Relaxed point defects in LuRuGa3 (Pm-3m)

Each is one defect in a periodic cell, named by the atoms that it adds and removes. Nearby atoms may have rearranged, and its site needn't be the most stable one. Unless it was free, the lattice is the bulk crystal's, which may come from another functional.

One interstitial H atom (Ga9HLu3Ru3), relaxed in r2SCAN with the lattice free:
16
Lattice="-6.2947 0 0.003 -0.003 0 6.2947 6.2917 6.4373 6.2916" pbc="T T T"
Ga -4.91 1.337 1.414
Ga -1.301 1.325 1.384
Ga -3.092 3.182 3.174
Lu 0.022 3.182 3.187
Ga -4.925 1.241 5.008
Ga -1.332 1.337 4.993
Ga -1.332 5.027 4.993
H 1.232 3.182 5.142
Ru 0.035 3.182 6.339
Ru 3.173 6.4 6.346
Lu -3.108 3.182 6.355
Ga -1.304 5.038 7.678
Ga 1.382 5.027 7.706
Ru 0.025 6.4 9.495
Lu 3.195 6.4 9.471
Ga 1.366 5.123 11.299
